Relaxed structures: amorphous SiO2/HfO2 with an oxide layer of 50% La and 50% Yb

Each slab has the added oxide between SiO2 below and HfO2 above. Learned potentials melted, quenched and relaxed it. DFT then relaxed only its middle, for up to 12 steps.

A slab (Hf24La4O108Si24Yb4), relaxed in r2SCAN:
164
Lattice="10.5 0 0 0 10.5 0 0 0 29" pbc="T T F"
O 7.549 8.555 5.066
O 9.002 6.321 5.247
O 10.416 8.448 5.203
O 5.518 10.246 5.41
O 6.22 2.295 5.598
Si 8.935 7.883 5.607
O 3.552 1.296 5.707
O 8.865 1.651 5.791
O 2.268 9.375 5.819
O 0.997 1.225 5.936
O 2.024 6.709 5.86
O 0.493 4.634 6.006
Si 5.123 1.172 6.088
O 8.237 4.099 6.057
Si 1.264 8.144 6.106
Si 6.49 9.203 6.145
Si 2.34 0.419 6.342
Si 7.66 2.62 6.31
Si 9.44 5.14 6.276
Si 1.809 5.321 6.726
Si 10.136 1.412 6.761
O 3.163 4.462 7.028
O 5.609 8.139 7
O 8.773 8.165 7.216
O 7.305 10.165 7.193
O 9.89 0.076 7.639
O 5.156 1.197 7.726
O 0.75 8.021 7.656
O 10.246 2.674 7.789
O 9.471 5.821 7.753
O 7.465 2.416 7.914
Si 8.641 9.618 7.918
O 2.434 0.303 7.951
O 1.423 5.681 8.279
O 5.323 3.706 8.426
Si 4.047 4.688 8.42
O 4.529 6.225 8.432
Si 0.167 6.698 8.452
Si 5.025 7.752 8.476
Si 6.013 2.256 8.623
O 3.753 8.69 8.893
Si 2.863 9.967 9.303
Si 10.181 2.764 9.423
O 8.415 9.14 9.458
O 6.102 7.98 9.615
O 3.312 4.37 9.805
O 1.211 2.805 9.946
O 10.442 7.262 9.945
O 9.456 1.421 10.025
O 9.439 4.101 9.97
O 1.581 9.297 10.023
O 6.107 1.823 10.133
O 8.048 6.369 10.11
Si 7.565 7.948 10.264
O 3.462 0.368 10.536
Si 2.289 3.657 10.79
Si 8.638 5.123 10.938
Si 0.566 8.456 10.887
Si 9.531 0.683 11.468
O 10.101 9.616 11.527
O 1.571 4.855 11.606
O 3.122 2.659 11.777
O 7.548 4.358 11.838
O 7.561 8.276 11.8
Si 3.394 1.046 12.03
O 1.066 7.511 12.141
O 9.64 5.632 12.223
O 8.169 0.612 12.316
O 0.019 1.682 12.301
La 6.481 2.218 12.257
Si 0.752 5.914 12.491
O 2.192 0.492 12.979
O 4.7 0.867 12.972
Si 0.871 1.226 13.606
La 8.477 9.015 13.646
Yb 7.903 4.979 13.91
O 1.155 5.739 14.032
O 7.399 6.925 14.217
O 0.072 10.493 14.325
O 6.508 3.458 14.398
O 1.082 2.45 14.601
O 4.697 5.907 14.868
O 4.334 8.426 14.898
Yb 2.726 6.959 15.015
O 6.851 9.379 15.269
O 9.295 4.949 15.493
Hf 5.944 7.325 15.459
La 4.747 10.481 15.536
Yb 0.784 4.182 15.728
O 1.806 8.633 15.915
La 4.948 3.971 16.005
O 9.356 8.497 16.09
Hf 0.322 9.799 16.154
O 2.578 5.211 16.26
O 3.537 1.866 16.383
O 8.828 0.574 16.6
O 6.759 5.799 16.863
Hf 7.854 9.217 17.218
O 5.993 8.232 17.338
Hf 8.691 5.387 17.368
O 9.143 3.416 17.626
O 6.444 0.299 17.702
O 1.01 0.381 17.735
O 0.207 6.127 17.68
O 6.456 3.109 17.767
O 1.247 3.408 17.843
Hf 8.025 1.719 17.986
Hf 2.554 1.769 18.098
Yb 2.506 5.24 18.351
O 8.333 7.272 18.45
O 4.38 6.147 18.483
O 3.741 0.295 18.789
O 3.714 3.409 18.779
Hf 6.111 6.9 18.897
O 8.807 9.911 18.857
Hf 10.368 3.492 19.41
Hf 5.491 10.439 19.449
Hf 0.024 0.047 19.527
Hf 5.543 3.518 19.477
O 9.133 5.086 19.504
Hf 10.181 6.857 19.474
O 9.273 1.795 19.577
O 0.752 8.642 19.831
O 6.503 5.171 19.946
O 6.26 8.665 19.936
O 1.319 1.739 19.953
O 6.403 1.703 19.957
O 1.152 5.267 19.995
O 5.233 3.458 21.6
O 10.485 3.461 21.59
O 5.234 6.955 21.6
O 10.485 6.953 21.59
O 5.238 10.454 21.598
O 10.489 10.453 21.59
O 2.513 3.449 21.792
O 7.76 3.453 21.795
O 2.513 6.949 21.794
O 7.762 6.952 21.796
O 2.515 10.45 21.789
O 7.763 10.452 21.791
Hf 1.403 1.698 22.074
Hf 6.65 1.702 22.084
Hf 1.399 5.2 22.077
Hf 6.648 5.203 22.085
Hf 1.402 8.698 22.075
Hf 6.651 8.703 22.084
Hf 3.983 3.448 23.184
Hf 9.238 3.453 23.178
Hf 3.985 6.948 23.184
Hf 9.239 6.95 23.179
Hf 3.985 10.448 23.182
Hf 9.239 10.451 23.176
O 0.033 1.704 23.544
O 0.033 8.701 23.546
O 2.838 1.697 23.605
O 5.281 1.702 23.555
O 8.093 1.701 23.605
O 0.031 5.205 23.551
O 2.837 5.197 23.607
O 5.278 5.203 23.558
O 8.091 5.202 23.608
O 2.838 8.7 23.606
O 5.28 8.701 23.555
O 8.092 8.703 23.606

A slab (Hf24La4O108Si24Yb4), relaxed in r2SCAN:
164
Lattice="10.5 0 0 0 10.5 0 0 0 29" pbc="T T F"
O 5.884 4.93 5.079
O 6.747 2.186 5.165
O 7.482 9.965 5.231
O 4.007 6.961 5.363
O 6.456 7.503 5.377
O 4.28 2.982 5.528
O 2.395 1.121 5.647
O 2.08 8.963 5.571
Si 5.82 3.424 5.734
O 1.711 3.65 5.731
O 1.597 6.34 5.7
Si 5.43 6.338 5.806
Si 7.099 0.85 6.031
Si 7.484 8.54 6.043
Si 2.645 7.499 6.053
O 8.898 7.745 6.089
Si 2.865 2.581 6.168
O 9.919 5.189 6.15
Si 1.023 4.974 6.342
Si 1.762 10.338 6.402
O 0.201 0.15 6.731
O 5.765 0.5 6.931
Si 9.241 6.435 6.98
O 8.332 1.097 7.051
O 6.34 3.605 7.275
O 5.428 6.012 7.421
O 7.07 8.876 7.591
O 7.943 5.783 7.671
O 2.886 7.628 7.657
O 3.097 2.569 7.767
O 2.472 10.2 7.845
Si 9.657 0.679 7.861
O 1.308 4.886 7.944
Si 6.574 5.019 8.058
O 10.321 6.966 8.101
Si 6.027 9.979 8.181
Si 3.154 8.936 8.579
O 10.076 2.051 8.656
O 4.735 9.194 8.709
Si 2.278 3.726 8.791
O 9.671 9.803 8.767
Si 9.832 8.178 9.225
O 3.669 3.989 9.648
O 6.568 5.027 9.645
O 6.744 10.315 9.639
O 8.268 7.99 9.751
O 1.177 3.357 9.977
Si 10.138 2.782 10.08
O 2.705 9.047 10.109
O 8.792 3.687 10.212
O 0.221 8.029 10.52
Si 7.517 9.164 10.565
Si 7.392 4.295 10.846
Si 4.437 3.381 10.957
O 6.138 3.178 11.132
O 10.062 1.733 11.308
O 4.098 1.858 11.427
O 8.572 10.026 11.479
Yb 3.667 10.28 11.451
O 6.544 8.351 11.594
O 3.999 4.415 12.094
O 7.746 5.126 12.13
Si 9.147 0.832 12.303
Yb 0.148 8.67 12.473
O 4.095 8.298 12.591
O 5.515 10.319 12.812
Si 5.674 8.699 12.931
Yb 5.952 1.85 13.145
O 8.052 1.647 13.156
O 2.504 10.133 13.23
O 10.134 0.132 13.368
Si 4.231 4.516 13.696
O 9.445 7.648 13.767
O 1.619 7.737 13.764
Si 2.958 8.623 13.783
O 5.777 3.934 13.953
O 4.239 6.065 14.044
La 7.791 6.224 14.133
O 6.167 7.971 14.271
O 3.116 3.611 14.463
O 5.264 1.806 15.242
O 3.657 8.671 15.223
Yb 9.596 1.048 15.328
La 2.594 1.187 15.337
O 0.663 2.534 15.298
La 1.152 4.656 15.546
Hf 4.71 6.927 15.782
Hf 6.286 3.362 15.939
La 0.093 8.255 15.899
O 0.848 10.386 15.869
O 6.265 5.55 16.034
O 8.587 9.714 15.998
O 8.085 2.567 16.191
O 3.068 5.784 16.274
O 9.225 6.217 16.267
O 4.366 7.344 17.741
O 1.492 7.476 17.844
Hf 7.993 9.63 17.831
O 6.26 3.55 17.896
O 1.151 4.587 17.872
O 6.912 7.864 17.854
O 6.78 0.779 17.979
O 2.238 1.509 17.955
Hf 8.325 6.309 18.055
O 9.465 0.65 18.178
O 9.449 8.26 18.25
O 8.84 4.327 18.278
Hf 2.854 6.005 18.269
Hf 8.151 2.446 18.38
O 3.623 4.011 18.381
Si 3.008 2.602 18.888
Hf 0.596 0.973 19.334
Hf 5.501 7.712 19.385
O 4.518 9.47 19.448
Hf 0.06 4.433 19.509
Hf 0.476 7.761 19.491
Hf 5.636 0.527 19.604
O 4.358 2.133 19.649
Hf 5.462 4.274 19.571
O 9.613 6.218 19.64
O 9.805 2.531 19.685
O 6.856 5.888 19.707
O 4.349 5.995 19.781
O 1.205 9.642 19.887
O 6.958 2.543 20.043
O 1.791 2.707 19.998
O 1.626 6.031 20.016
O 7.088 9.536 19.973
O 0.519 0.797 21.619
O 5.771 0.794 21.621
O 0.515 4.284 21.63
O 5.766 4.284 21.623
O 0.518 7.783 21.619
O 5.769 7.784 21.617
O 3.044 0.787 21.81
O 8.294 0.79 21.818
O 3.04 4.283 21.823
O 8.291 4.287 21.826
O 3.04 7.781 21.808
O 8.291 7.788 21.814
Hf 1.924 2.534 22.109
Hf 7.176 2.538 22.111
Hf 1.923 6.031 22.108
Hf 7.176 6.037 22.106
Hf 1.928 9.535 22.096
Hf 7.178 9.539 22.105
Hf 4.51 0.784 23.201
Hf 9.763 0.788 23.204
Hf 4.511 4.282 23.206
Hf 9.76 4.286 23.213
Hf 4.509 7.781 23.196
Hf 9.76 7.787 23.201
O 0.552 2.534 23.583
O 3.36 2.53 23.635
O 5.8 2.536 23.581
O 8.612 2.537 23.64
O 0.55 6.039 23.58
O 3.361 6.037 23.632
O 5.8 6.035 23.573
O 8.61 6.042 23.634
O 0.551 9.539 23.564
O 3.361 9.532 23.622
O 5.799 9.535 23.568
O 8.613 9.537 23.633

A slab (Hf24La4O108Si24Yb4), relaxed in r2SCAN:
164
Lattice="10.5 0 0 0 10.5 0 0 0 29" pbc="T T F"
O 0.84 8.941 5.043
O 9.098 7.178 5.285
O 3.725 9.862 5.306
O 5.346 7.885 5.362
O 8.989 4.465 5.547
O 6.382 10.398 5.496
O 1.665 0.791 5.609
O 8.192 1.866 5.702
O 4.191 5.452 5.738
Si 2.143 9.735 5.747
O 2.261 3.598 5.774
O 6.791 5.821 5.762
Si 9.937 8.491 5.822
Si 5.168 9.394 5.929
O 8.937 9.77 5.911
Si 8.383 5.905 6.032
Si 7.77 0.373 6.21
Si 5.375 6.476 6.16
Si 1.586 2.216 6.372
Si 9.028 3.075 6.399
O 0.037 2.566 6.578
Si 2.922 4.879 6.566
O 1.899 6.135 6.805
O 2.336 8.826 7.108
O 10.449 7.977 7.276
Si 1.474 7.513 7.584
O 5.347 9.317 7.558
O 8.534 5.994 7.657
O 7.542 0.557 7.806
O 2.355 1.893 7.758
O 5.153 6.781 7.757
O 8.458 3.424 7.897
O 3.437 4.273 7.996
Si 5.214 8.133 8.673
Si 2.932 2.97 8.811
Si 8.52 4.809 8.767
O 1.476 6.994 9.112
Si 7.311 10.107 9.148
O 6.672 8.562 9.347
O 4.406 2.416 9.38
O 9.963 5.124 9.501
O 3.851 8.333 9.547
O 7.379 4.731 9.9
O 1.147 9.544 9.91
O 8.769 10.046 9.938
O 6.247 0.498 10.03
O 2.012 3.25 10.08
Si 0.329 6.367 10.129
O 3.502 0.247 10.234
Si 2.741 9.346 10.264
Si 4.774 1.247 10.414
O 9.841 7.666 10.384
Si 10.111 9.256 10.572
Si 7.483 4.36 11.495
O 1.092 5.936 11.465
O 7.816 2.831 11.803
O 2.711 8.86 11.855
O 5.082 1.543 11.956
O 8.722 5.276 12.064
O 4.486 6.914 12.063
O 10.187 9.688 12.119
La 1.784 3.955 12.178
O 6.081 4.798 12.203
La 7.22 0.811 12.362
Si 3.917 8.229 12.801
Si 5.002 5.659 13.016
O 7.699 7.567 12.961
Si 8.73 6.356 13.242
O 5.098 9.223 13.307
O 0.578 2.414 13.479
O 3.662 4.901 13.545
Yb 0.975 8.78 13.507
O 10.192 7.049 13.674
O 2.959 7.974 14.129
O 1.779 0.111 14.326
O 5.565 6.423 14.353
Hf 6.669 8.279 14.508
O 7.471 10.227 14.511
Si 1.192 1.609 14.691
O 8.471 5.63 14.69
O 2.592 2.45 15.145
La 3.778 10.154 15.61
La 3.516 6.23 15.715
Hf 9.821 6.669 15.709
O 8.183 8.066 15.875
O 0.354 8.5 15.893
O 0.25 1.299 16.014
O 5.208 8.416 15.954
Yb 9.015 10.004 16.017
O 0.826 5.33 16.119
O 4.72 1.689 16.368
Si 3.583 2.831 16.374
O 4.406 4.201 16.64
O 2.494 2.775 17.66
O 7.546 10.203 17.7
O 4.749 6.52 17.828
O 9.998 6.729 17.824
O 2.139 10.121 17.791
O 7.187 3.226 17.919
O 7.316 6.446 17.915
O 2.114 6.78 17.902
O 4.779 10.088 17.891
O 10.095 10.146 17.93
O 10.282 3.215 17.982
Yb 6.007 8.324 17.989
Yb 6.103 1.287 18.055
Hf 0.697 1.384 18.099
Hf 0.67 5.03 18.116
Hf 6.058 4.924 18.186
Hf 0.783 8.458 18.164
Hf 8.646 3.167 19.403
Hf 3.442 6.645 19.416
Hf 8.591 6.705 19.447
Hf 3.443 10.114 19.396
O 4.505 1.536 19.484
O 4.521 4.687 19.513
Hf 8.638 10.148 19.458
O 9.745 1.417 19.563
Hf 3.309 3.08 19.553
O 9.687 4.976 19.586
O 4.485 8.336 19.647
O 9.811 8.392 19.617
O 1.937 1.407 19.841
O 1.965 4.832 19.758
O 7.291 8.422 19.85
O 7.284 1.348 19.893
O 7.179 4.89 19.917
O 1.984 8.451 19.853
O 3.118 3.135 21.536
O 8.366 3.146 21.527
O 3.12 6.641 21.534
O 8.37 6.632 21.527
O 3.116 10.137 21.535
O 8.364 10.134 21.526
O 0.592 3.139 21.721
O 5.84 3.139 21.722
O 0.595 6.64 21.726
O 5.843 6.638 21.72
O 0.59 10.139 21.721
O 5.839 10.139 21.723
Hf 1.709 1.389 22.017
Hf 6.956 1.389 22.01
Hf 1.712 4.889 22.018
Hf 6.963 4.889 22.013
Hf 1.711 8.39 22.019
Hf 6.958 8.389 22.009
Hf 4.378 3.137 23.117
Hf 9.624 3.138 23.111
Hf 4.38 6.637 23.116
Hf 9.624 6.636 23.113
Hf 4.374 10.137 23.118
Hf 9.623 10.137 23.11
O 0.273 1.388 23.539
O 3.083 1.387 23.489
O 5.526 1.389 23.542
O 8.333 1.39 23.475
O 0.277 4.887 23.541
O 3.088 4.89 23.488
O 5.53 4.888 23.54
O 8.336 4.891 23.488
O 0.275 8.39 23.543
O 3.086 8.39 23.491
O 5.528 8.387 23.539
O 8.334 8.386 23.479

A slab (Hf24La4O108Si24Yb4), relaxed in r2SCAN:
164
Lattice="10.5 0 0 0 10.5 0 0 0 29" pbc="T T F"
O 9.739 0.756 5.135
O 1.187 9.284 5.265
O 8.251 6.157 5.546
O 9.006 8.667 5.463
O 8.738 3.546 5.562
Si 10.173 9.781 5.721
O 2.245 6.961 5.922
O 3.973 8.956 5.864
O 6.047 0.08 5.98
Si 9.345 2.083 6.046
O 5.645 2.652 6.071
O 3.972 4.904 6.071
O 6.487 8.022 6.133
Si 2.411 8.58 6.136
Si 8.047 7.609 6.26
Si 8.325 4.835 6.483
Si 5.438 9.182 6.539
O 3.032 2.526 6.589
O 0.265 2.458 6.712
Si 4.377 3.445 6.703
Si 6.451 1.424 6.784
Si 2.793 5.747 6.85
O 8.058 1.578 6.906
Si 1.647 2.975 7.344
O 1.712 4.614 7.322
O 6.914 4.845 7.33
O 10.213 9.863 7.342
O 9.506 5.06 7.596
O 2.159 9.079 7.672
O 8.411 7.379 7.869
O 3.34 6.514 8.162
O 5.422 9.258 8.182
O 5.941 1.275 8.316
O 4.755 3.789 8.263
O 0.404 7.352 8.265
Si 0.667 8.96 8.286
Si 9.608 6.411 8.494
Si 6.05 4.673 8.711
O 1.731 2.239 8.773
Si 5.831 10.412 9.246
O 7.134 3.762 9.5
O 5.349 5.821 9.61
Si 3.691 5.953 9.645
O 7.407 10.158 9.684
O 2.755 4.646 9.806
O 0.773 9.512 9.776
O 9.488 5.877 10.015
Si 2.006 3.241 10.116
O 4.893 10.404 10.54
O 0.531 3.7 10.72
O 9.591 0.538 11.047
Si 7.151 3.25 11.012
O 3.363 6.786 11.02
Si 8.004 0.218 11.065
Si 9.835 4.743 11.136
O 3.063 2.623 11.202
Si 0.356 10.005 11.268
O 7.292 1.684 11.391
O 5.686 3.651 11.551
O 8.496 3.938 11.61
O 1.542 0.265 12.041
O 10.37 8.71 12.084
Si 4.237 3.235 12.184
La 3.639 9.451 12.26
O 7.592 9.821 12.325
O 10.168 5.627 12.445
Si 3.466 6.275 12.645
O 3.74 4.673 12.799
O 1.969 6.438 13.287
O 4.48 7.328 13.251
O 4.508 2.227 13.388
La 8.793 8.046 13.409
Si 0.697 5.483 13.729
La 6.672 1.008 13.97
O 1.017 3.967 14.048
La 0.569 1.687 14.179
O 2.253 9.231 14.34
O 5.004 9.731 14.291
O 8.803 1.196 14.871
O 10.441 6.392 14.852
O 7.51 9.528 14.948
O 7.405 6.625 15.01
O 2.514 1.771 15.247
O 5.933 4.229 15.24
Yb 4.002 3.281 15.386
O 9.946 8.72 15.483
Hf 1.422 7.944 15.601
Hf 5.98 8.378 15.577
Yb 3.438 10.448 15.603
Si 6.425 5.578 15.901
O 5.192 1.537 15.966
O 2.526 6.346 16.033
O 5.272 6.633 16.315
Hf 8.988 10.287 16.344
O 0.255 0.866 16.45
Yb 9.075 6.75 16.699
O 2.239 9.269 17.004
O 4.95 9.331 17.048
O 7.641 8.395 17.076
O 7.402 5.357 17.261
O 0.496 7.148 17.442
O 3.385 3.945 17.49
O 0.292 4.577 17.575
Hf 5.374 0.726 17.745
O 7.404 0.417 17.79
Hf 2 5.576 17.755
Hf 1.343 0.373 18.035
O 3.409 1.035 18.048
O 10.212 9.605 18.133
O 9.132 2.209 18.877
Hf 7.356 8.809 19.025
O 1.494 2.089 19.12
O 5.633 2.156 19.113
O 2.277 7.076 19.128
Yb 3.894 8.453 19.058
Hf 3.43 2.919 19.179
Hf 0.009 3.55 19.216
O 5.948 7.353 19.168
O 8.83 7.355 19.151
Hf 0.407 8.118 19.228
Hf 7.064 5.668 19.254
Hf 7.545 1.503 19.617
O 5.595 9.959 19.64
O 2.001 4.451 19.697
O 1.87 9.633 19.686
O 5.497 4.685 19.768
O 8.857 4.71 19.79
O 8.56 10.213 19.883
O 0.181 8.549 21.349
O 3.701 8.55 21.347
O 0.167 3.298 21.351
O 3.691 3.299 21.354
O 7.179 3.296 21.357
O 7.191 8.547 21.352
O 0.182 0.576 21.542
O 3.687 0.578 21.54
O 7.185 0.578 21.549
O 0.184 5.824 21.549
O 3.689 5.825 21.55
O 7.185 5.827 21.555
Hf 1.934 4.718 21.834
Hf 5.437 4.712 21.843
Hf 8.931 4.712 21.84
Hf 1.936 9.967 21.827
Hf 5.438 9.963 21.831
Hf 8.933 9.962 21.833
Hf 0.178 2.05 22.934
Hf 3.683 2.048 22.935
Hf 7.181 2.049 22.942
Hf 0.188 7.301 22.935
Hf 3.692 7.303 22.935
Hf 7.19 7.303 22.942
O 1.926 3.348 23.301
O 5.431 3.346 23.32
O 8.925 3.346 23.318
O 1.942 8.601 23.298
O 5.442 8.6 23.31
O 8.938 8.599 23.312
O 1.932 0.908 23.352
O 5.429 0.903 23.358
O 8.934 0.903 23.36
O 1.938 6.161 23.358
O 5.437 6.158 23.366
O 8.94 6.156 23.364

A slab (Hf24La4O108Si24Yb4), relaxed in r2SCAN:
164
Lattice="10.5 0 0 0 10.5 0 0 0 29" pbc="T T F"
O 8.508 2.124 5.205
O 8 7.351 5.216
O 0.157 7.94 5.173
O 2.84 7.321 5.255
O 0.565 1.267 5.36
O 5.884 2.443 5.445
O 5.411 6.386 5.42
O 2.162 9.77 5.37
O 3.276 1.653 5.576
O 7.429 4.682 5.574
O 9.048 9.944 5.571
Si 9.534 1 5.838
Si 1.643 8.293 5.753
Si 9.2 8.319 5.822
Si 7.337 3.072 5.879
Si 6.974 6.236 5.892
Si 1.981 0.748 5.985
Si 3.934 6.487 6.115
O 3.195 5.057 6.34
Si 4.66 1.943 6.395
O 4.979 0.571 7.21
O 1.437 8.235 7.349
O 9.583 1.3 7.442
O 9.196 7.953 7.425
O 7.467 2.858 7.487
O 4.41 3.12 7.484
O 7.012 6.582 7.493
O 1.915 0.639 7.631
Si 3.121 4.091 7.628
O 4.149 7.168 7.556
O 1.792 3.168 7.76
O 7.395 0.229 8.057
Si 8.22 1.629 8.245
Si 5.835 0.018 8.463
Si 8.152 7.243 8.453
Si 1.863 1.843 8.722
O 5.285 9.077 8.912
O 3.194 4.93 9.016
Si 4.479 7.675 9.016
Si 1.538 8.302 8.978
O 8.65 5.947 9.351
O 5.606 1.194 9.573
O 2.958 7.758 9.555
O 7.713 8.321 9.584
O 0.593 1.827 9.665
O 0.348 7.412 9.655
O 3.096 1.912 9.774
O 8.497 2.016 9.786
O 5.234 6.458 9.801
O 1.442 9.673 9.895
Si 4.288 5.149 10.204
O 5.066 3.706 10.274
Si 4.573 2.129 10.407
Si 9.921 2.39 10.528
O 9.807 3.973 10.672
Si 8.836 5.279 10.822
Si 7.762 8.928 11.14
Si 10.468 7.619 11.239
O 7.273 10.436 11.335
Si 2.059 9.488 11.436
O 9.371 8.766 11.517
O 3.625 9.605 11.479
O 7.468 4.926 11.607
O 3.783 5.59 11.662
O 9.788 6.244 11.781
O 4.9 1.8 11.948
O 9.814 1.636 11.96
O 1.417 7.965 11.96
La 7.247 2.381 12.118
O 6.799 8.036 12.137
O 1.25 10.459 12.42
Yb 6.146 6.185 12.867
La 5.318 10.072 12.944
Si 0.507 1.217 13.048
O 1.487 2.411 13.311
Yb 2.857 6.445 13.354
O 8.793 3.472 13.756
O 7.274 1.175 14.004
O 3.885 8.143 13.962
O 4.567 5.44 14.218
O 1.343 5.528 14.398
O 10.264 0.752 14.489
O 3.845 0.157 14.632
O 7.269 5.885 14.68
La 9.503 5.36 15.004
Hf 8.606 2.106 15.1
Si 3.432 9.2 15.136
La 2.202 3.527 15.166
O 1.785 9.041 15.266
Yb 5.732 4.953 15.915
O 7.259 3.261 16.085
O 10.346 3.361 16.081
Hf 0.539 10.232 16.157
O 4.213 3.431 16.289
O 4.2 8.742 16.497
O 1.458 1.156 17.095
O 8.929 1.275 17.162
O 9.799 9.165 17.27
O 9.561 6.231 17.515
O 5.08 6.302 17.549
O 2 6.497 17.734
O 5.518 1.173 17.75
Hf 7.233 2.322 17.889
O 2.044 3.583 17.881
O 1.908 9.088 17.886
Hf 0.148 2.639 17.996
Hf 3.611 7.716 18.047
Hf 4.011 2.655 18.1
Hf 0.367 7.653 18.192
O 5.826 3.727 18.393
O 8.749 3.526 18.542
Yb 8.942 10.271 19.182
O 0.232 1.087 19.349
Hf 2.035 5.105 19.341
Hf 9.148 5.311 19.302
Hf 1.891 10.485 19.335
O 3.546 1.091 19.352
Hf 5.403 5.434 19.372
Hf 5.603 10.434 19.39
O 7.288 1.188 19.59
O 7.298 5.878 19.569
O 3.976 9.045 19.607
O 0.355 3.843 19.75
O 3.652 6.42 19.713
O 7.098 9.099 19.651
O 3.764 3.878 19.774
O 0.361 6.364 19.775
O 0.235 8.981 19.811
O 2.02 4.915 21.437
O 5.517 4.922 21.434
O 9.018 4.916 21.432
O 2.021 10.164 21.436
O 5.518 10.171 21.432
O 9.015 10.167 21.433
O 2.018 2.386 21.628
O 5.517 2.394 21.627
O 9.019 2.389 21.629
O 2.018 7.636 21.63
O 5.518 7.644 21.633
O 9.018 7.639 21.623
Hf 0.269 3.503 21.918
Hf 3.767 3.507 21.918
Hf 7.268 3.508 21.915
Hf 0.269 8.753 21.915
Hf 3.766 8.756 21.92
Hf 7.269 8.758 21.916
Hf 2.017 0.917 23.02
Hf 5.517 0.921 23.017
Hf 9.016 0.918 23.018
Hf 2.017 6.167 23.022
Hf 5.517 6.17 23.021
Hf 9.017 6.169 23.015
O 0.268 2.065 23.447
O 3.767 2.067 23.444
O 7.266 2.068 23.442
O 0.268 4.873 23.389
O 3.769 4.875 23.393
O 7.268 4.875 23.389
O 0.265 7.316 23.444
O 3.765 7.316 23.448
O 7.271 7.318 23.443
O 0.266 10.123 23.387
O 3.769 10.125 23.393
O 7.268 10.126 23.391

A slab (Hf24La4O108Si24Yb4), relaxed in r2SCAN:
164
Lattice="10.5 0 0 0 10.5 0 0 0 30" pbc="T T F"
O 2.934 7.616 5.403
O 2.021 5.082 5.557
O 2.283 10.496 5.771
O 10.009 3.853 5.922
O 4.697 5.555 5.961
Si 3.159 6.142 6.087
O 1.854 2.555 6.177
O 7.084 4.106 6.178
Si 2.674 8.983 6.285
Si 1.091 3.98 6.355
O 6.705 0.15 6.536
O 4.266 1.364 6.743
O 9.384 10.019 6.732
Si 2.622 1.268 6.755
Si 8.585 3.684 6.769
Si 6.032 5.204 6.851
O 4.204 9.258 6.863
Si 5.177 0.056 7.142
O 8.49 2.088 7.112
O 6.965 6.523 7.105
O 1.292 8.655 7.117
Si 8.154 0.487 7.263
O 9.471 7.399 7.335
Si 10.236 8.835 7.528
O 2.877 6.383 7.675
O 1.141 4.42 7.922
O 8.774 4.814 7.949
Si 8.352 6.4 7.968
O 2.164 1.002 8.315
O 5.543 4.683 8.325
Si 2.068 5.465 8.738
O 5.476 10.496 8.705
O 8.065 0.122 8.841
O 10.206 9.215 9.109
O 8.078 6.819 9.495
O 3.21 4.785 9.637
O 1.068 6.336 9.643
Si 4.829 4.819 9.786
Si 2.348 1.059 9.969
Si 9.137 10.125 9.974
Si 5.309 0.329 10.227
O 3.901 1.073 10.397
O 5.13 3.503 10.639
O 5.281 6.133 10.636
O 1.849 10.108 10.577
O 1.78 2.416 10.698
O 6.474 1.265 10.783
O 9.67 0.796 10.882
Si 8.413 7.334 10.958
O 8.497 8.976 11.028
O 5.378 9.451 11.08
Si 0.823 6.321 11.24
O 7.725 3.456 11.266
Si 6.318 2.769 11.405
O 9.808 6.784 11.566
O 1.056 4.804 11.778
O 1.717 7.582 11.81
Si 1.886 9.213 11.93
Si 1.788 3.333 12.1
O 7.336 6.928 12.076
Si 5.8 6.34 12.188
Yb 9.142 2.35 12.285
Si 4.873 9.165 12.574
O 3.3 9.452 12.694
O 5.07 7.62 12.925
O 5.886 2.32 12.97
O 0.784 2.355 13.043
O 3.075 3.628 12.953
O 0.804 9.798 12.987
O 5.595 5.087 13.098
O 8.025 0.832 13.517
O 9.033 3.938 13.63
O 5.66 10.129 13.678
La 9.079 9.106 13.757
Si 6.477 1.104 13.896
Hf 1.287 0.892 14.352
O 3.142 0.992 14.594
La 4.564 3.819 14.695
O 9.538 6.97 14.92
Hf 8.753 4.766 15.266
O 10.309 10.159 15.263
O 6.079 1.523 15.407
O 6.735 4.823 15.66
Yb 4.361 10.193 15.833
O 0.429 4.683 15.962
La 1.866 6.784 16.117
O 1.056 1.518 16.313
O 8.76 3.075 16.41
O 7.796 8.316 16.36
O 2.39 9.168 16.368
O 3.71 5.473 16.499
Si 9.149 7.444 16.459
O 4.96 8.315 16.723
Hf 0.198 3.154 17.101
Yb 6.157 6.582 17.085
Hf 6.673 2.824 17.193
O 8.862 6.013 17.168
O 10.385 8.205 17.17
Hf 0.741 10.109 17.202
O 4.61 3.075 17.374
O 4.262 0.374 17.74
O 7.023 1.369 18.338
O 6.937 4.455 18.27
O 1.952 3.417 18.422
O 2.119 6.754 18.377
Yb 3.662 8.841 18.527
O 9.951 0.328 18.555
Hf 3.568 4.985 18.569
La 7.785 9.747 18.563
O 9.854 3.732 18.802
O 2.009 10.448 18.821
Hf 3.634 1.841 18.91
O 4.833 6.543 18.864
O 7.424 7.088 19.001
Hf 8.489 5.277 19.141
O 5.451 9.245 19.622
O 4.574 3.689 19.789
O 0.216 8.694 20.095
Hf 0.803 3.585 20.281
Hf 1.24 7.066 20.25
Hf 0.552 0.181 20.376
O 2.39 5.154 20.418
Hf 5.979 7.439 20.388
O 2.069 1.917 20.5
O 10.194 5.541 20.504
O 4.49 1.208 20.563
O 3.008 8.227 20.606
O 7.626 4.633 20.815
O 7.587 9.33 20.79
O 10.027 1.912 20.888
Hf 5.805 3.84 21.4
O 5 5.85 21.532
Hf 5.896 10.498 21.457
O 6.789 2.076 21.701
O 7.379 7.012 21.893
O 5.354 8.52 22.114
O 1.827 10.328 22.113
O 1.462 3.684 22.238
O 9.838 10.303 22.236
O 1.681 6.943 22.253
Hf 3.038 1.692 22.375
Hf 8.644 1.549 22.527
O 4.087 3.51 22.527
Hf 8.677 5.372 22.492
O 9.723 7.162 22.49
Hf 2.981 5.304 22.552
Hf 3.269 8.728 22.561
O 9.333 3.467 22.731
O 4.265 0.152 22.799
Hf 8.34 8.671 22.898
O 7.337 10.465 22.895
O 6.768 4.884 23.272
Hf 5.895 6.748 23.351
O 3.899 6.895 23.613
Hf 0.645 10.401 23.825
Hf 0.469 3.516 23.932
O 1.857 1.733 24.038
Hf 0.584 7.054 23.951
O 9.853 1.551 24.219
O 1.938 8.78 24.191
O 1.85 5.159 24.261
O 9.874 5.342 24.272
O 7.17 7.875 24.302
O 9.911 8.812 24.376
